Relaxed surfaces of FeNi (P4/mmm)

Miller indices refer to the conventional cell with roughly a = 2.5 Å, c = 3.6 Å. A slab's termination, or an adsorbate's site, needn't be the most stable one. Unless it was free, the lattice is the bulk crystal's, which may come from another functional.

A (101) slab with CO2H added as an adsorbate (CFe8HNi8O2, net moment 28 μB), relaxed in RPBE with the first 8 atoms held:
20
Lattice="-5.0855 0 0 -2.5428 -4.4166 0 0 0 20.3772" pbc="T T F"
Fe -5.086 -4.349 5.833
Fe -2.543 -4.349 5.833
Ni -3.814 -2.145 5.865
Ni -1.271 -2.145 5.865
Ni -6.357 -3.697 7.885
Ni -3.814 -3.697 7.885
Fe -5.086 -1.484 7.908
Fe -2.543 -1.484 7.908
Fe -5.09 -2.917 9.966
Fe -2.538 -2.917 9.966
Ni -3.814 -0.698 9.984
Ni -1.271 -0.71 10.007
Ni -3.814 -2.267 11.957
Ni -1.271 -2.171 12.093
Fe -5.077 -0.023 12.069
Fe -2.551 -0.023 12.069
C -6.357 -2.933 13.806
O -6.357 -4.224 13.91
H -1.271 -1.347 14.83
O -6.357 -2.309 14.998

A (101) slab with CO2H added as an adsorbate (CFe8HNi8O2, net moment 27.7 μB), relaxed in RPBE with the first 8 atoms held:
20
Lattice="-5.0855 0 0 -2.5428 -4.4166 0 0 0 20.3772" pbc="T T F"
Fe -5.086 -4.349 5.833
Fe -2.543 -4.349 5.833
Ni -3.814 -2.145 5.865
Ni -1.271 -2.145 5.865
Ni -6.357 -3.697 7.885
Ni -3.814 -3.697 7.885
Fe -5.086 -1.484 7.908
Fe -2.543 -1.484 7.908
Fe -5.086 -2.936 9.964
Fe -2.544 -2.935 9.956
Ni -3.813 -0.703 10.007
Ni -1.275 -0.705 10.004
Ni -6.357 -2.296 11.958
Ni -3.809 -2.249 11.967
Fe -0.033 -0.054 12.078
Fe -2.552 -0.08 12.17
C -0.734 -0.04 13.937
O -1.997 -0.072 14.144
H -6.673 -4.414 14.826
O -5.081 -0.018 15.058

A (101) slab with CO2H added as an adsorbate (CFe8HNi8O2, net moment 28.1 μB), relaxed in RPBE with the first 8 atoms held:
20
Lattice="-5.0855 0 0 -2.5428 -4.4166 0 0 0 20.3772" pbc="T T F"
Fe -5.086 -4.349 5.833
Fe -2.543 -4.349 5.833
Ni -3.814 -2.145 5.865
Ni -1.271 -2.145 5.865
Ni -6.357 -3.697 7.885
Ni -3.814 -3.697 7.885
Fe -5.086 -1.484 7.908
Fe -2.543 -1.484 7.908
Fe -5.089 -2.918 9.984
Fe -2.539 -2.912 9.955
Ni -3.805 -0.693 9.982
Ni -1.281 -0.718 10.006
Ni -3.794 -2.216 11.961
Fe -5.081 -0.006 11.973
Ni -1.266 -2.196 12.127
Fe -2.517 -0.016 12.145
C -6.138 -2.844 13.9
O -5.534 -3.957 14.102
H -1.918 -1.403 14.792
O -1.452 -2.231 15.027

A (101) slab with CO2H added as an adsorbate (CFe8HNi8O2, net moment 28.4 μB), relaxed in RPBE with the first 8 atoms held:
20
Lattice="-5.0855 0 0 -2.5428 -4.4166 0 0 0 20.3772" pbc="T T F"
Fe -5.086 -4.349 5.833
Fe -2.543 -4.349 5.833
Ni -3.814 -2.145 5.865
Ni -1.271 -2.145 5.865
Ni -6.357 -3.697 7.885
Ni -3.814 -3.697 7.885
Fe -5.086 -1.484 7.908
Fe -2.543 -1.484 7.908
Fe -5.085 -2.949 9.933
Fe -2.543 -2.949 9.933
Ni -3.814 -0.703 10.033
Ni -1.271 -0.704 10.031
Ni -6.357 -2.362 11.927
Ni -3.814 -2.377 11.923
Fe -5.08 -0.161 12.193
Fe -2.548 -0.161 12.193
O -4.947 -0.188 14.203
O -2.681 -0.189 14.203
C -3.814 -0.191 14.774
H -3.814 -0.193 15.88

A (101) slab with CO2H added as an adsorbate (CFe8HNi8O2, net moment 28.4 μB), relaxed in RPBE with the first 8 atoms held:
20
Lattice="-5.0855 0 0 -2.5428 -4.4166 0 0 0 20.3772" pbc="T T F"
Fe -5.086 -4.349 5.833
Fe -2.543 -4.349 5.833
Ni -3.814 -2.145 5.865
Ni -1.271 -2.145 5.865
Ni -6.357 -3.697 7.885
Ni -3.814 -3.697 7.885
Fe -5.086 -1.484 7.908
Fe -2.543 -1.484 7.908
Fe -5.071 -2.909 9.956
Fe -2.548 -2.918 9.994
Ni -3.826 -0.711 10.005
Ni -1.25 -0.692 9.981
Ni -6.337 -2.231 11.943
Fe -2.531 -0.02 11.941
Ni -3.805 -2.192 12.097
Fe -5.078 -0.016 12.192
O -3.8 -2.264 14.13
O -2.739 -4.272 14.168
C -3.281 -3.254 14.715
H -3.296 -3.249 15.822
